Relaxed surfaces of BaSnI4 (C2/m)

Miller indices refer to the conventional cell with roughly a = 15.8 Å, b = 4.7 Å, c = 8.5 Å, beta = 122.1°. A slab's termination, or an adsorbate's site, needn't be the most stable one. Unless it was free, the lattice is the bulk crystal's, which may come from another functional.

A (100) slab (2 Ba, 8 I and 2 Sn atoms), relaxed in r2SCAN+rVV10:
12
Lattice="4.714 0 0 0 8.3143 0 0 0 26.0824" pbc="T T F"
I 0 2.627 7.631
I 2.357 7.16 7.753
Ba 2.357 4.213 9.522
Sn 0 0.073 9.555
I 2.357 1.321 11.379
I 0 5.809 11.395
I 0 3.053 14.703
I 2.357 6.879 14.687
Sn 2.357 4.3 16.528
Ba 0 0.16 16.56
I 0 5.528 18.33
I 2.357 1.746 18.451

A (40-1) slab (4 Ba, 16 I and 4 Sn atoms), relaxed in r2SCAN+rVV10 with the first 10 atoms held:
24
Lattice="4.714 0 0 2.357 14.2081 0 0 0 31.3071" pbc="T T F"
Ba 4.714 13.736 12.652
I 4.714 1.777 13.5
I 4.714 8.134 13.613
Sn 2.357 10.066 14.605
I 4.714 11.998 15.597
I 2.357 4.146 15.71
Ba 4.714 6.396 16.557
I 2.357 8.645 17.405
I 4.714 0.794 17.518
Sn 2.357 2.726 18.51
I 4.714 4.988 8.022
I 4.714 9.552 8.658
Ba 2.357 7.286 9.139
I 2.357 1.317 9.672
Sn 4.714 3.257 10.648
I 2.357 11.423 11.75
I 2.357 5.139 11.799
I 4.714 4.663 19.517
I 4.714 10.977 19.825
Ba 2.357 13.374 20.614
I 2.357 1.453 21.452
I 2.357 7.776 21.489
Sn 4.714 9.556 22.45
I 2.357 11.63 23.493

A (100) slab (3 Ba, 12 I and 3 Sn atoms), relaxed in r2SCAN+rVV10 with the first 6 atoms held:
18
Lattice="4.714 0 0 0 8.3143 0 0 0 32.7557" pbc="T T F"
I 0 3.062 14.595
I 2.357 6.87 14.573
Ba 0 0.144 16.378
Sn 2.357 4.301 16.378
I 2.357 1.732 18.182
I 0 5.541 18.161
I 0 2.625 7.534
I 2.357 7.165 7.657
Ba 2.357 4.214 9.416
Sn 0 0.075 9.459
I 2.357 1.325 11.278
I 0 5.809 11.285
I 0 2.794 21.471
I 2.357 7.277 21.478
Sn 0 0.214 23.297
Ba 2.357 4.389 23.339
I 2.357 1.437 25.099
I 0 5.978 25.222
